Relaxed structures from a DFT study of CH4 adsorbed on bare β-Ga2O3(010)

They can include metastable forms and reference structures, such as a clean host or a free molecule. Learned potentials proposed many of the starting structures, and made any amorphous part.

A slab (CGa48H4O72), relaxed in r2SCAN+rVV10 with the first 40 atoms held:
125
Lattice="11.595 0 0 -2.9132 11.8541 0 0 0 25" pbc="T T F"
O 1.456 0.069 5.014
O 7.253 0.069 5.014
O 1.499 3.641 5.036
O 7.296 3.641 5.036
O 4.134 3.983 5
O 9.931 3.983 5
O -1.263 7.878 5.001
O 4.535 7.878 5.001
O 1.372 8.219 5.035
O 7.17 8.219 5.035
O 1.415 11.791 5.014
O 7.213 11.791 5.014
Ga 1.415 1.8 5.404
Ga 7.213 1.8 5.404
Ga -0.049 4.481 5.366
Ga 5.748 4.481 5.366
Ga 2.92 7.38 5.366
Ga 8.718 7.38 5.366
Ga 1.456 10.06 5.404
Ga 7.253 10.06 5.404
Ga 4.34 0.983 6.488
Ga 10.137 0.983 6.488
Ga 3.006 4.064 6.47
Ga 8.803 4.064 6.47
Ga -0.135 7.796 6.471
Ga 5.663 7.796 6.471
Ga -1.469 10.877 6.488
Ga 4.329 10.877 6.488
O 0.099 5.854 6.574
O 5.896 5.854 6.574
O 2.772 6.006 6.574
O 8.57 6.006 6.574
O 0.068 2.008 6.723
O 5.866 2.008 6.723
O 2.818 2.07 6.684
O 8.616 2.07 6.684
O 0.053 9.79 6.684
O 5.85 9.79 6.684
O 2.803 9.852 6.723
O 8.6 9.852 6.723
O 4.293 0.012 8.102
O 7.292 0.001 8.088
O 10.089 0.003 8.089
O 1.558 3.878 8.126
O 7.355 3.879 8.129
O 4.184 4.072 8.055
O 9.981 4.072 8.059
O -1.317 7.788 8.06
O 4.484 7.792 8.059
O 1.307 7.983 8.125
O 7.109 7.983 8.128
O -1.419 11.852 8.09
Ga 1.328 1.905 8.246
Ga 7.122 1.907 8.248
Ga 0.006 4.92 8.194
Ga 5.802 4.921 8.194
Ga 2.863 6.945 8.191
Ga 8.66 6.936 8.196
Ga 1.543 9.958 8.242
Ga 7.344 9.952 8.244
Ga 2.999 4.027 9.545
Ga -0.134 7.831 9.55
Ga 4.318 1.014 9.629
Ga 10.117 1.013 9.6
Ga 8.799 4.018 9.552
Ga 5.665 7.838 9.552
Ga -1.45 10.847 9.603
Ga 4.346 10.851 9.601
O 0.146 1.853 9.741
O 5.941 1.856 9.742
O 2.765 2.052 9.67
O 8.566 2.055 9.663
O 0.031 5.926 9.71
O 2.826 5.936 9.7
O 5.841 5.936 9.703
O 8.633 5.927 9.71
O 0.104 9.799 9.673
O 5.9 9.807 9.674
O 2.734 9.986 9.732
O 8.525 9.997 9.738
O 4.26 3.952 11.045
O 1.507 3.86 11.108
O 7.299 3.857 11.119
O 10.056 3.915 11.078
O -1.392 7.936 11.077
O 4.404 7.935 11.08
O 1.364 7.989 11.119
O 7.159 7.999 11.115
O 4.226 0.049 11.232
O 10.018 0.079 11.221
O -1.355 11.768 11.229
O 4.432 11.779 11.225
Ga 1.331 1.865 11.331
Ga 7.082 1.87 11.344
Ga -0.011 4.94 11.309
Ga 5.786 4.955 11.303
Ga 2.885 6.895 11.308
Ga 8.678 6.908 11.308
Ga 1.552 9.971 11.309
Ga 7.345 9.994 11.325
Ga 10.168 1.46 12.42
Ga 2.932 4.119 12.372
Ga 8.705 4.13 12.391
Ga -0.044 7.712 12.393
Ga 5.757 7.723 12.392
Ga -1.509 10.382 12.42
Ga 4.29 10.395 12.418
Ga 4.351 1.325 12.55
O 2.835 2.286 12.727
O 0.193 1.932 12.8
O 5.959 1.934 12.806
O 8.619 2.293 12.77
O 2.872 5.848 12.78
O 8.668 5.861 12.782
O -0.006 5.984 12.785
O 5.798 5.994 12.784
O 0.035 9.544 12.78
O 5.833 9.561 12.77
O 2.668 9.923 12.801
O 8.467 9.91 12.8
H 1.296 11.427 13.972
H 2.784 0.476 14.671
C 3.822 0.177 14.809
H 4.439 1.05 15.031
H 0.985 11.348 15.655

A slab (CGa48H4O72), relaxed in r2SCAN+rVV10 with the first 40 atoms held:
125
Lattice="11.595 0 0 -2.9132 11.8541 0 0 0 25" pbc="T T F"
O 1.456 0.069 5.014
O 7.253 0.069 5.014
O 1.499 3.641 5.036
O 7.296 3.641 5.036
O 4.134 3.983 5
O 9.931 3.983 5
O -1.263 7.878 5.001
O 4.535 7.878 5.001
O 1.372 8.219 5.035
O 7.17 8.219 5.035
O 1.415 11.791 5.014
O 7.213 11.791 5.014
Ga 1.415 1.8 5.404
Ga 7.213 1.8 5.404
Ga -0.049 4.481 5.366
Ga 5.748 4.481 5.366
Ga 2.92 7.38 5.366
Ga 8.718 7.38 5.366
Ga 1.456 10.06 5.404
Ga 7.253 10.06 5.404
Ga 4.34 0.983 6.488
Ga 10.137 0.983 6.488
Ga 3.006 4.064 6.47
Ga 8.803 4.064 6.47
Ga -0.135 7.796 6.471
Ga 5.663 7.796 6.471
Ga -1.469 10.877 6.488
Ga 4.329 10.877 6.488
O 0.099 5.854 6.574
O 5.896 5.854 6.574
O 2.772 6.006 6.574
O 8.57 6.006 6.574
O 0.068 2.008 6.723
O 5.866 2.008 6.723
O 2.818 2.07 6.684
O 8.616 2.07 6.684
O 0.053 9.79 6.684
O 5.85 9.79 6.684
O 2.803 9.852 6.723
O 8.6 9.852 6.723
O 4.293 0.012 8.102
O 7.292 0.001 8.088
O 10.089 0.003 8.089
O 1.558 3.878 8.126
O 7.355 3.879 8.129
O 4.184 4.072 8.055
O 9.981 4.072 8.059
O -1.317 7.788 8.06
O 4.484 7.792 8.059
O 1.307 7.983 8.125
O 7.109 7.983 8.128
O -1.419 11.851 8.09
Ga 1.328 1.905 8.246
Ga 7.122 1.907 8.248
Ga 0.006 4.92 8.194
Ga 5.802 4.921 8.194
Ga 2.863 6.945 8.191
Ga 8.66 6.936 8.196
Ga 1.543 9.958 8.242
Ga 7.344 9.952 8.244
Ga 2.999 4.027 9.545
Ga -0.134 7.83 9.55
Ga 4.318 1.014 9.629
Ga 10.118 1.013 9.6
Ga 8.799 4.018 9.552
Ga 5.665 7.838 9.552
Ga -1.45 10.847 9.603
Ga 4.346 10.851 9.601
O 0.146 1.853 9.741
O 5.941 1.856 9.742
O 2.765 2.052 9.67
O 8.566 2.055 9.663
O 0.031 5.925 9.71
O 2.827 5.936 9.7
O 5.841 5.936 9.703
O 8.633 5.927 9.71
O 0.104 9.799 9.673
O 5.9 9.807 9.674
O 2.734 9.986 9.732
O 8.526 9.997 9.738
O 4.261 3.952 11.045
O 1.508 3.86 11.108
O 7.299 3.857 11.119
O 10.056 3.915 11.078
O -1.391 7.936 11.077
O 4.405 7.935 11.08
O 1.364 7.989 11.119
O 7.16 7.999 11.115
O 4.226 0.049 11.232
O 10.019 0.079 11.221
O -1.354 11.768 11.229
O 4.432 11.779 11.225
Ga 1.332 1.865 11.332
Ga 7.082 1.869 11.344
Ga -0.011 4.94 11.309
Ga 5.786 4.955 11.303
Ga 2.886 6.895 11.308
Ga 8.679 6.908 11.308
Ga 1.552 9.971 11.309
Ga 7.346 9.994 11.326
Ga 10.168 1.46 12.42
Ga 2.932 4.118 12.372
Ga 8.705 4.13 12.391
Ga -0.044 7.712 12.393
Ga 5.758 7.723 12.392
Ga -1.508 10.382 12.42
Ga 4.29 10.395 12.418
Ga 4.352 1.325 12.55
O 2.835 2.286 12.727
O 0.194 1.932 12.8
O 5.959 1.933 12.806
O 8.619 2.293 12.77
O 2.872 5.848 12.781
O 8.669 5.861 12.782
O -0.006 5.984 12.785
O 5.799 5.994 12.784
O 0.035 9.544 12.781
O 5.834 9.56 12.77
O 2.668 9.923 12.8
O 8.468 9.91 12.8
H 1.296 11.426 13.97
H 2.779 0.469 14.667
C 3.818 0.175 14.806
H 4.431 1.05 15.03
H 0.984 11.346 15.653

A slab (CGa48H4O72), relaxed in r2SCAN+rVV10 with the first 40 atoms held:
125
Lattice="11.595 0 0 -2.9132 11.8541 0 0 0 25" pbc="T T F"
O 1.456 0.069 5.014
O 7.253 0.069 5.014
O 1.499 3.641 5.036
O 7.296 3.641 5.036
O 4.134 3.983 5
O 9.931 3.983 5
O -1.263 7.878 5.001
O 4.535 7.878 5.001
O 1.372 8.219 5.035
O 7.17 8.219 5.035
O 1.415 11.791 5.014
O 7.213 11.791 5.014
Ga 1.415 1.8 5.404
Ga 7.213 1.8 5.404
Ga -0.049 4.481 5.366
Ga 5.748 4.481 5.366
Ga 2.92 7.38 5.366
Ga 8.718 7.38 5.366
Ga 1.456 10.06 5.404
Ga 7.253 10.06 5.404
Ga 4.34 0.983 6.488
Ga 10.137 0.983 6.488
Ga 3.006 4.064 6.47
Ga 8.803 4.064 6.47
Ga -0.135 7.796 6.471
Ga 5.663 7.796 6.471
Ga -1.469 10.877 6.488
Ga 4.329 10.877 6.488
O 0.099 5.854 6.574
O 5.896 5.854 6.574
O 2.772 6.006 6.574
O 8.57 6.006 6.574
O 0.068 2.008 6.723
O 5.866 2.008 6.723
O 2.818 2.07 6.684
O 8.616 2.07 6.684
O 0.053 9.79 6.684
O 5.85 9.79 6.684
O 2.803 9.852 6.723
O 8.6 9.852 6.723
O 4.293 0.012 8.102
O 7.291 0.001 8.088
O 10.089 0.003 8.089
O 1.558 3.878 8.126
O 7.355 3.879 8.129
O 4.184 4.072 8.055
O 9.981 4.072 8.059
O -1.317 7.788 8.06
O 4.484 7.792 8.059
O 1.307 7.983 8.125
O 7.109 7.982 8.128
O -1.419 11.852 8.09
Ga 1.328 1.905 8.246
Ga 7.122 1.907 8.248
Ga 0.006 4.92 8.194
Ga 5.802 4.921 8.194
Ga 2.863 6.945 8.191
Ga 8.66 6.936 8.196
Ga 1.543 9.958 8.242
Ga 7.344 9.952 8.244
Ga 3 4.027 9.545
Ga -0.133 7.83 9.549
Ga 4.318 1.014 9.63
Ga 10.118 1.013 9.6
Ga 8.799 4.018 9.552
Ga 5.665 7.838 9.552
Ga -1.449 10.847 9.603
Ga 4.347 10.851 9.601
O 0.147 1.853 9.741
O 5.941 1.856 9.742
O 2.765 2.052 9.67
O 8.566 2.055 9.663
O 0.031 5.926 9.71
O 2.827 5.936 9.7
O 5.842 5.936 9.703
O 8.633 5.927 9.71
O 0.104 9.799 9.672
O 5.9 9.807 9.674
O 2.734 9.986 9.732
O 8.526 9.997 9.738
O 4.261 3.952 11.045
O 1.508 3.86 11.108
O 7.3 3.857 11.119
O 10.057 3.915 11.078
O -1.391 7.936 11.077
O 4.405 7.935 11.08
O 1.365 7.989 11.119
O 7.16 7.998 11.115
O 4.226 0.05 11.233
O 10.019 0.079 11.221
O -1.354 11.768 11.228
O 4.433 11.779 11.225
Ga 1.332 1.865 11.331
Ga 7.083 1.869 11.343
Ga -0.01 4.94 11.309
Ga 5.787 4.955 11.303
Ga 2.886 6.896 11.308
Ga 8.679 6.908 11.308
Ga 1.553 9.971 11.31
Ga 7.346 9.993 11.326
Ga 10.169 1.46 12.42
Ga 2.933 4.119 12.372
Ga 8.706 4.13 12.391
Ga -0.043 7.712 12.393
Ga 5.758 7.723 12.392
Ga -1.507 10.382 12.419
Ga 4.291 10.394 12.417
Ga 4.353 1.326 12.55
O 2.836 2.287 12.726
O 0.195 1.931 12.8
O 5.961 1.935 12.806
O 8.62 2.293 12.769
O 2.873 5.848 12.781
O 8.67 5.861 12.782
O -0.005 5.984 12.785
O 5.799 5.994 12.784
O 0.037 9.544 12.78
O 5.835 9.56 12.77
O 2.67 9.923 12.8
O 8.469 9.91 12.8
H 1.31 11.431 13.979
H 2.785 0.473 14.66
C 3.823 0.182 14.81
H 4.433 1.059 15.035
H 0.983 11.358 15.66

A slab (CGa48H4O72), relaxed in r2SCAN+rVV10 with the first 40 atoms held:
125
Lattice="11.595 0 0 -2.9132 11.8541 0 0 0 25" pbc="T T F"
O 1.456 0.069 5.014
O 7.253 0.069 5.014
O 1.499 3.641 5.036
O 7.296 3.641 5.036
O 4.134 3.983 5
O 9.931 3.983 5
O -1.263 7.878 5.001
O 4.535 7.878 5.001
O 1.372 8.219 5.035
O 7.17 8.219 5.035
O 1.415 11.791 5.014
O 7.213 11.791 5.014
Ga 1.415 1.8 5.404
Ga 7.213 1.8 5.404
Ga -0.049 4.481 5.366
Ga 5.748 4.481 5.366
Ga 2.92 7.38 5.366
Ga 8.718 7.38 5.366
Ga 1.456 10.06 5.404
Ga 7.253 10.06 5.404
Ga 4.34 0.983 6.488
Ga 10.137 0.983 6.488
Ga 3.006 4.064 6.47
Ga 8.803 4.064 6.47
Ga -0.135 7.796 6.471
Ga 5.663 7.796 6.471
Ga -1.469 10.877 6.488
Ga 4.329 10.877 6.488
O 0.099 5.854 6.574
O 5.896 5.854 6.574
O 2.772 6.006 6.574
O 8.57 6.006 6.574
O 0.068 2.008 6.723
O 5.866 2.008 6.723
O 2.818 2.07 6.684
O 8.616 2.07 6.684
O 0.053 9.79 6.684
O 5.85 9.79 6.684
O 2.803 9.852 6.723
O 8.6 9.852 6.723
O 4.293 0.012 8.102
O 7.292 0.001 8.088
O 10.089 0.003 8.089
O 1.558 3.878 8.126
O 7.355 3.879 8.129
O 4.184 4.072 8.055
O 9.981 4.072 8.059
O -1.317 7.788 8.06
O 4.484 7.792 8.059
O 1.307 7.983 8.125
O 7.109 7.983 8.128
O -1.419 11.851 8.09
Ga 1.328 1.905 8.246
Ga 7.122 1.907 8.248
Ga 0.006 4.92 8.194
Ga 5.802 4.921 8.194
Ga 2.863 6.945 8.191
Ga 8.66 6.936 8.196
Ga 1.543 9.958 8.242
Ga 7.344 9.952 8.244
Ga 3 4.027 9.545
Ga -0.133 7.83 9.549
Ga 4.318 1.014 9.629
Ga 10.118 1.013 9.6
Ga 8.799 4.018 9.552
Ga 5.665 7.838 9.552
Ga -1.449 10.847 9.603
Ga 4.347 10.851 9.601
O 0.147 1.853 9.741
O 5.941 1.856 9.742
O 2.765 2.052 9.67
O 8.566 2.055 9.663
O 0.031 5.926 9.71
O 2.827 5.936 9.7
O 5.842 5.936 9.703
O 8.633 5.927 9.71
O 0.104 9.799 9.673
O 5.9 9.807 9.674
O 2.734 9.986 9.732
O 8.526 9.997 9.738
O 4.261 3.952 11.045
O 1.508 3.86 11.108
O 7.3 3.857 11.118
O 10.057 3.915 11.078
O -1.39 7.936 11.077
O 4.405 7.935 11.08
O 1.365 7.989 11.119
O 7.16 7.999 11.115
O 4.227 0.049 11.233
O 10.019 0.079 11.221
O -1.354 11.768 11.228
O 4.433 11.779 11.225
Ga 1.333 1.865 11.331
Ga 7.083 1.87 11.343
Ga -0.01 4.94 11.309
Ga 5.787 4.955 11.303
Ga 2.886 6.896 11.308
Ga 8.679 6.908 11.308
Ga 1.553 9.971 11.31
Ga 7.346 9.994 11.326
Ga 10.169 1.46 12.42
Ga 2.933 4.119 12.372
Ga 8.706 4.13 12.391
Ga -0.043 7.712 12.393
Ga 5.758 7.723 12.392
Ga -1.508 10.382 12.42
Ga 4.291 10.395 12.418
Ga 4.353 1.326 12.55
O 2.836 2.286 12.727
O 0.195 1.931 12.8
O 5.96 1.935 12.805
O 8.62 2.293 12.769
O 2.873 5.848 12.781
O 8.67 5.861 12.782
O -0.005 5.984 12.785
O 5.799 5.994 12.784
O 0.036 9.544 12.78
O 5.834 9.56 12.77
O 2.67 9.922 12.8
O 8.469 9.91 12.8
H 1.3 11.428 13.97
H 2.788 0.473 14.673
C 3.828 0.179 14.807
H 4.443 1.054 15.025
H 0.998 11.352 15.654
